Relaxed structures: C2/c Y2SiO5(20-1) on P63/mmc MoSe2(0001)

2 cells of Y2SiO5(20-1) on 12 of MoSe2(0001), with [010] along [11-20]; the film is strained by −1.2% and −3.8% in the plane and +1.7% along its normal. The learned potential PET-MAD placed the film on the substrate, for up to three pairs of terminations. DFT then relaxed up to 6 Å on each side of the interface, with the rest of the substrate held and the rest of the film rigid, and the same atoms of each slab alone.

The interface (48 Mo, 120 O, 96 Se, 24 Si and 48 Y atoms), relaxed in r2SCAN+rVV10:
336
Lattice="-6.6199 0 0 0 -17.1991 0 0 0 60.48" pbc="T T F"
Se -4.96 -16.244 7.046
Se -1.65 -16.244 7.046
Se -6.615 -13.377 7.046
Se -3.305 -13.377 7.046
Se -4.96 -10.511 7.046
Se -1.65 -10.511 7.046
Se -6.615 -7.644 7.046
Se -3.305 -7.644 7.046
Se -4.96 -4.778 7.046
Se -1.65 -4.778 7.046
Se -6.615 -1.911 7.046
Se -3.305 -1.911 7.046
Mo -6.617 -15.289 8.7
Mo -3.307 -15.289 8.7
Mo -4.962 -12.422 8.7
Mo -1.652 -12.422 8.7
Mo -6.617 -9.556 8.7
Mo -3.307 -9.556 8.7
Mo -4.962 -6.689 8.7
Mo -1.652 -6.689 8.7
Mo -6.617 -3.823 8.7
Mo -3.307 -3.823 8.7
Mo -4.962 -0.956 8.7
Mo -1.652 -0.956 8.7
Se -4.962 -16.245 10.349
Se -1.653 -16.245 10.349
Se -6.617 -13.379 10.349
Se -3.307 -13.379 10.349
Se -4.962 -10.512 10.349
Se -1.653 -10.512 10.349
Se -6.617 -7.646 10.349
Se -3.307 -7.646 10.349
Se -4.962 -4.779 10.349
Se -1.653 -4.779 10.349
Se -6.617 -1.913 10.349
Se -3.307 -1.913 10.349
Se -3.31 -15.288 13.634
Se 0 -15.288 13.634
Se -4.965 -12.422 13.634
Se -1.655 -12.422 13.634
Se -3.31 -9.555 13.634
Se 0 -9.555 13.634
Se -4.965 -6.689 13.634
Se -1.655 -6.689 13.634
Se -3.31 -3.822 13.634
Se 0 -3.822 13.634
Se -4.965 -0.956 13.634
Se -1.655 -0.956 13.634
Mo -4.965 -16.244 15.294
Mo -1.655 -16.244 15.294
Mo -3.31 -13.377 15.294
Mo 0 -13.377 15.294
Mo -4.965 -10.511 15.294
Mo -1.655 -10.511 15.294
Mo -3.31 -7.644 15.294
Mo 0 -7.644 15.294
Mo -4.965 -4.777 15.294
Mo -1.655 -4.777 15.294
Mo -3.31 -1.911 15.294
Mo 0 -1.911 15.294
Se -3.31 -15.288 16.953
Se 0 -15.288 16.953
Se -4.965 -12.422 16.953
Se -1.655 -12.422 16.953
Se -3.31 -9.555 16.953
Se 0 -9.555 16.953
Se -4.965 -6.689 16.953
Se -1.655 -6.689 16.953
Se -3.31 -3.822 16.953
Se 0 -3.822 16.953
Se -4.965 -0.956 16.953
Se -1.655 -0.956 16.953
Se -4.965 -16.244 20.197
Se -1.655 -16.244 20.197
Se -3.31 -13.377 20.197
Se 0 -13.377 20.197
Se -4.965 -10.511 20.197
Se -1.655 -10.511 20.197
Se -3.31 -7.644 20.197
Se 0 -7.644 20.197
Se -4.965 -4.777 20.197
Se -1.655 -4.777 20.197
Se -3.31 -1.911 20.197
Se 0 -1.911 20.197
Mo -3.31 -15.288 21.857
Mo 0 -15.288 21.857
Mo -4.965 -12.422 21.857
Mo -1.655 -12.422 21.857
Mo -3.31 -9.555 21.857
Mo 0 -9.555 21.857
Mo -4.965 -6.689 21.857
Mo -1.655 -6.689 21.857
Mo -3.31 -3.822 21.857
Mo 0 -3.822 21.857
Mo -4.965 -0.956 21.857
Mo -1.655 -0.956 21.857
Se -4.965 -16.244 23.516
Se -1.655 -16.244 23.516
Se -3.31 -13.377 23.516
Se 0 -13.377 23.516
Se -4.965 -10.511 23.516
Se -1.655 -10.511 23.516
Se -3.31 -7.644 23.516
Se 0 -7.644 23.516
Se -4.965 -4.777 23.516
Se -1.655 -4.777 23.516
Se -3.31 -1.911 23.516
Se 0 -1.911 23.516
Se -6.616 -3.838 26.74
Se -3.313 -3.838 26.723
Se -4.958 -0.945 26.723
Se -1.645 -0.935 26.735
Se -6.603 -15.273 26.784
Se -3.29 -15.287 26.768
Se -4.948 -12.43 26.784
Se -1.624 -12.419 26.802
Se -3.284 -9.558 26.785
Se 0 -9.555 26.789
Se -4.96 -6.714 26.774
Se -1.652 -6.707 26.774
Mo -4.945 -16.257 28.419
Mo -1.64 -16.244 28.427
Mo -3.284 -13.388 28.431
Mo -4.946 -10.504 28.421
Mo -6.614 -7.644 28.448
Mo -3.305 -7.647 28.445
Mo -4.954 -4.788 28.401
Mo -1.668 -4.773 28.396
Mo -6.613 -1.91 28.373
Mo -3.304 -1.921 28.367
Mo -6.594 -13.381 28.463
Mo -1.642 -10.51 28.465
Se -6.619 -3.814 30.035
Se -3.317 -3.808 30.046
Se -4.954 -0.996 30.019
Se -6.592 -15.311 30.095
Se -3.298 -15.312 30.085
Se -4.919 -12.402 30.078
Se -1.643 -12.435 30.121
Se -6.59 -9.555 30.102
Se -3.313 -9.556 30.108
Se -4.957 -6.676 30.096
Se -1.657 -6.65 30.071
Se -1.649 -0.978 30.057
O -4.862 -16.899 32.41
O -1.608 -8.394 32.366
O -2.239 -4.441 32.934
O -5.591 -13.03 32.951
Y -3.446 -12.55 33.178
Y -0.116 -3.95 33.192
O -3.51 -14.743 33.409
O -0.142 -6.179 33.352
O -5.415 -2.121 33.412
Y -5.646 -15.129 33.543
O -2.053 -10.771 33.487
Y -2.274 -6.555 33.522
Si -1.225 -9.357 33.573
Si -4.558 -0.729 33.585
O -1.12 -15.959 33.706
O -4.373 -7.349 33.719
O -6.333 -9.736 34.086
O -3.063 -1.151 34.117
O -1.674 -13.414 34.286
Si -5.492 -6.352 34.347
O -4.976 -4.805 34.292
Si -2.214 -14.948 34.359
Y -4.04 -9.414 34.456
Y -0.761 -0.813 34.457
Y -6.612 -12.061 34.582
Y -3.272 -3.477 34.577
O -5.254 -17.177 34.896
O -4.353 -11.573 34.893
O -1.899 -8.567 34.876
O -1.045 -2.973 34.902
O -5.956 -14.091 35.597
O -2.628 -5.502 35.585
O -2.667 -15.447 35.821
O -5.973 -6.84 35.805
O -4.518 -9.275 36.484
O -1.218 -0.68 36.491
Y -0.221 -8.81 36.61
Y -3.54 -0.214 36.615
O -6.557 -11.231 36.842
O -3.251 -2.644 36.839
Si -5.759 -14.463 37.15
Y -4.259 -11.43 37.131
Si -2.449 -5.866 37.144
Y -0.952 -2.829 37.138
O -2.266 -12.46 37.197
O -5.582 -3.863 37.2
O -4.997 -15.874 37.425
O -1.686 -7.278 37.421
O -1.946 -9.951 37.679
O -5.257 -1.355 37.684
Y -2.796 -14.499 37.901
O -4.82 -13.387 37.928
Si -1.233 -11.402 37.859
Y -6.107 -5.9 37.9
O -1.512 -4.791 37.926
Si -4.545 -2.807 37.859
O -0.483 -14.648 38.06
O -3.793 -6.048 38.06
Y -0.231 -17.062 38.298
Y -3.541 -8.462 38.298
O -2.527 -16.623 38.495
O -5.837 -8.023 38.495
O -4.195 -10.475 39.164
O -0.885 -1.876 39.164
O -0.887 -11.785 39.39
O -4.197 -3.186 39.39
O -2.529 -14.236 40.06
O -5.839 -5.637 40.06
Y -0.233 -13.798 40.258
Y -3.543 -5.198 40.258
O -0.491 -16.21 40.498
O -3.801 -7.61 40.498
Y -2.77 -16.377 40.677
Si -4.539 -10.857 40.684
O -1.492 -8.809 40.735
Y -6.08 -7.777 40.677
Si -1.229 -2.257 40.684
O -4.801 -0.209 40.735
O -5.234 -12.311 40.865
O -1.924 -3.711 40.865
O -5.099 -14.901 41.282
O -1.789 -6.302 41.282
O -5.539 -9.804 41.41
O -2.229 -1.204 41.41
Si -5.797 -16.354 41.467
Y -0.946 -10.832 41.474
Si -2.487 -7.755 41.467
Y -4.256 -2.233 41.474
O -3.229 -11.001 41.659
O -6.539 -2.401 41.659
Y -3.481 -13.411 41.895
Y -0.171 -4.811 41.895
O -1.184 -12.97 42.092
O -4.494 -4.371 42.092
O -2.827 -15.426 42.761
O -6.137 -6.826 42.761
O -6.134 -16.733 42.989
O -2.824 -8.133 42.989
O -1.183 -10.585 43.658
O -4.493 -1.986 43.658
Y -3.479 -10.149 43.856
Y -0.169 -1.549 43.856
O -3.221 -12.559 44.096
O -6.532 -3.96 44.096
Si -2.483 -15.805 44.281
O -5.532 -13.756 44.334
Y -0.943 -12.725 44.275
Si -5.793 -7.206 44.281
O -2.222 -5.157 44.334
Y -4.253 -4.125 44.275
O -5.098 -8.66 44.463
O -1.788 -0.06 44.463
O -5.231 -11.25 44.884
O -1.921 -2.65 44.884
O -1.483 -14.752 45.008
O -4.793 -6.152 45.008
Y -6.076 -15.782 45.073
Si -4.535 -12.703 45.065
Y -2.766 -7.182 45.073
Si -1.225 -4.103 45.065
O -3.793 -15.947 45.256
O -0.483 -7.347 45.256
Y -0.231 -9.761 45.494
Y -3.541 -1.161 45.494
O -2.527 -9.322 45.691
O -5.837 -0.723 45.691
O -0.885 -11.774 46.36
O -4.195 -3.175 46.36
O -4.197 -13.084 46.586
O -0.887 -4.485 46.586
O -5.839 -15.535 47.256
O -2.529 -6.936 47.256
Y -3.543 -15.097 47.454
Y -0.233 -6.497 47.454
O -0.491 -8.909 47.694
O -3.801 -0.309 47.694
Si -1.229 -12.156 47.88
O -4.801 -10.107 47.931
Y -2.77 -9.076 47.873
Si -4.539 -3.556 47.88
O -1.492 -1.508 47.931
Y -6.08 -0.476 47.873
O -1.924 -13.61 48.061
O -5.234 -5.01 48.061
O -1.736 -16.233 48.364
O -5.046 -7.634 48.364
O -2.279 -11.113 48.53
O -5.589 -2.514 48.53
Y -4.279 -12.119 48.605
Y -0.969 -3.519 48.605
Si -5.783 -9.048 48.661
Si -2.473 -0.448 48.661
O -6.565 -12.296 48.919
O -3.255 -3.697 48.919
Y -0.234 -14.734 49.151
Y -3.544 -6.134 49.151
O -4.522 -14.267 49.267
O -1.212 -5.667 49.267
O -5.983 -16.692 49.931
O -2.673 -8.092 49.931
O -5.981 -9.403 50.214
O -2.671 -0.803 50.214
O -4.361 -11.966 50.838
O -1.05 -3.366 50.838
O -1.89 -14.943 50.914
O -5.2 -6.343 50.914
Y -6.593 -11.46 51.21
Y -3.283 -2.861 51.21
Y -4.036 -14.137 51.294
Y -0.726 -5.538 51.294
Si -5.493 -17.187 51.383
O -1.694 -10.141 51.402
Si -2.183 -8.587 51.383
O -5.003 -1.541 51.402
O -6.327 -13.779 51.72
O -3.017 -5.179 51.72
O -4.377 -16.2 52.02
O -1.067 -7.6 52.02
Si -1.214 -14.184 52.245
Si -4.524 -5.584 52.245
Y -2.268 -16.959 52.276
O -2.059 -12.769 52.34
Y -5.578 -8.359 52.276
O -5.369 -4.17 52.34
O -3.449 -8.769 52.38
O -0.139 -0.17 52.38
Y -3.439 -10.991 52.497
Y -0.129 -2.391 52.497
O -5.548 -10.493 52.854
O -2.238 -1.893 52.854
O -1.583 -15.171 53.432
O -4.893 -6.572 53.432

The strained slab of C2/c Y2SiO5(20-1) alone (120 O, 24 Si and 48 Y atoms), relaxed in r2SCAN+rVV10:
192
Lattice="-6.6199 0 0 0 -17.1991 0 0 0 34.56" pbc="T T F"
O -4.901 -16.958 6.738
O -1.594 -8.363 6.739
O -5.522 -13.041 7.309
O -2.214 -4.444 7.31
Y -3.413 -12.557 7.653
Y -0.105 -3.957 7.652
O -3.428 -14.771 7.777
O -2.045 -10.773 7.813
O -0.116 -6.172 7.774
O -5.366 -2.168 7.809
Y -5.559 -15.169 7.904
Si -1.211 -9.355 7.917
Y -2.247 -6.571 7.905
Si -4.524 -0.754 7.916
O -1.042 -15.942 8.14
O -4.35 -7.34 8.143
O -6.319 -9.755 8.433
O -3.013 -1.159 8.434
O -1.655 -13.405 8.744
O -4.969 -4.802 8.746
Si -2.162 -14.954 8.773
Si -5.472 -6.353 8.773
Y -6.568 -12.07 8.945
Y -4.028 -9.406 8.862
Y -3.258 -3.472 8.947
Y -0.719 -0.808 8.861
O -4.338 -11.572 9.311
O -1.88 -8.601 9.254
O -1.03 -2.974 9.311
O -5.191 0 9.253
O -5.912 -14.095 9.976
O -2.602 -5.496 9.976
O -2.654 -15.456 10.22
O -5.966 -6.855 10.219
O -4.521 -9.28 10.884
O -1.211 -0.682 10.884
Y -0.226 -8.816 11.005
Y -3.536 -0.216 11.004
O -6.568 -11.244 11.222
O -3.258 -2.645 11.222
Si -5.756 -14.464 11.536
Y -4.275 -11.433 11.547
Si -2.446 -5.865 11.536
Y -0.965 -2.833 11.548
O -2.285 -12.456 11.608
O -5.595 -3.857 11.609
O -5 -15.881 11.807
O -1.691 -7.282 11.807
O -1.941 -9.947 12.08
O -5.251 -1.347 12.08
Y -2.796 -14.499 12.299
O -4.824 -13.396 12.333
Si -1.238 -11.403 12.253
Y -6.106 -5.899 12.299
O -1.514 -4.797 12.333
Si -4.549 -2.804 12.253
O -0.48 -14.644 12.454
O -3.79 -6.044 12.454
Y -0.228 -17.058 12.693
Y -3.538 -8.458 12.693
O -2.524 -16.619 12.889
O -5.834 -8.019 12.889
O -4.192 -10.471 13.558
O -0.882 -1.872 13.558
O -0.884 -11.781 13.784
O -4.194 -3.182 13.784
O -2.526 -14.232 14.454
O -5.836 -5.633 14.454
Y -0.23 -13.794 14.652
Y -3.54 -5.194 14.652
O -0.488 -16.206 14.892
O -3.798 -7.606 14.892
Y -2.767 -16.373 15.071
Si -4.536 -10.853 15.078
O -1.489 -8.805 15.129
Y -6.077 -7.773 15.071
Si -1.226 -2.253 15.078
O -4.799 -0.205 15.129
O -5.231 -12.307 15.259
O -1.921 -3.708 15.259
O -5.096 -14.898 15.677
O -1.786 -6.298 15.677
O -5.536 -9.8 15.804
O -2.226 -1.201 15.804
Si -5.794 -16.35 15.861
Y -0.944 -10.829 15.868
Si -2.484 -7.751 15.861
Y -4.254 -2.229 15.868
O -3.226 -10.997 16.053
O -6.536 -2.397 16.053
Y -3.478 -13.407 16.289
Y -0.168 -4.808 16.289
O -1.182 -12.967 16.486
O -4.491 -4.367 16.486
O -2.824 -15.422 17.155
O -6.134 -6.822 17.155
O -6.131 -16.729 17.383
O -2.821 -8.13 17.383
O -1.18 -10.581 18.052
O -4.49 -1.982 18.052
Y -3.476 -10.145 18.25
Y -0.166 -1.545 18.25
O -3.219 -12.555 18.49
O -6.529 -3.956 18.49
Si -2.48 -15.801 18.675
O -5.529 -13.752 18.729
Y -0.94 -12.721 18.669
Si -5.79 -7.202 18.675
O -2.219 -5.153 18.729
Y -4.25 -4.122 18.669
O -5.095 -8.656 18.857
O -1.785 -0.057 18.857
O -5.229 -11.246 19.278
O -1.919 -2.646 19.278
O -1.48 -14.748 19.402
O -4.79 -6.148 19.402
Y -6.073 -15.778 19.467
Si -4.532 -12.699 19.459
Y -2.763 -7.178 19.467
Si -1.222 -4.099 19.459
O -3.79 -15.943 19.65
O -0.48 -7.343 19.65
Y -0.228 -9.757 19.889
Y -3.538 -1.157 19.889
O -2.524 -9.318 20.085
O -5.834 -0.719 20.085
O -0.882 -11.77 20.755
O -4.192 -3.171 20.755
O -4.194 -13.08 20.98
O -0.884 -4.481 20.98
O -5.836 -15.531 21.651
O -2.526 -6.932 21.651
Y -3.54 -15.093 21.848
Y -0.23 -6.493 21.848
O -0.488 -8.905 22.088
O -3.798 -0.305 22.088
Si -1.226 -12.152 22.274
O -4.799 -10.104 22.325
Y -2.767 -9.072 22.267
Si -4.536 -3.552 22.274
O -1.489 -1.504 22.325
Y -6.077 -0.472 22.267
O -1.921 -13.606 22.455
O -5.231 -5.006 22.455
O -1.733 -16.229 22.758
O -5.043 -7.63 22.758
O -2.276 -11.109 22.924
O -5.586 -2.51 22.924
Y -4.277 -12.115 23
Y -0.967 -3.515 23
Si -5.78 -9.044 23.055
Si -2.47 -0.445 23.055
O -6.562 -12.292 23.313
O -3.252 -3.693 23.313
Y -0.231 -14.73 23.545
Y -3.541 -6.13 23.545
O -4.519 -14.263 23.661
O -1.209 -5.664 23.661
O -5.98 -16.688 24.325
O -2.67 -8.089 24.325
O -5.978 -9.399 24.608
O -2.668 -0.799 24.608
O -4.358 -11.962 25.232
O -1.048 -3.363 25.232
O -1.887 -14.939 25.308
O -5.197 -6.339 25.308
Y -6.59 -11.457 25.604
Y -3.28 -2.857 25.604
Y -4.033 -14.133 25.688
Y -0.723 -5.534 25.688
Si -5.49 -17.183 25.777
O -1.691 -10.137 25.796
Si -2.18 -8.584 25.777
O -5.001 -1.537 25.796
O -6.324 -13.775 26.114
O -3.014 -5.175 26.114
O -4.374 -16.196 26.414
O -1.064 -7.596 26.414
Si -1.211 -14.18 26.64
Si -4.521 -5.581 26.64
Y -2.265 -16.955 26.671
O -2.056 -12.765 26.735
Y -5.575 -8.355 26.671
O -5.366 -4.166 26.735
O -3.446 -8.765 26.774
O -0.136 -0.166 26.774
Y -3.436 -10.987 26.892
Y -0.126 -2.387 26.892
O -5.545 -10.489 27.248
O -2.235 -1.889 27.248
O -1.58 -15.167 27.826
O -4.89 -6.568 27.826
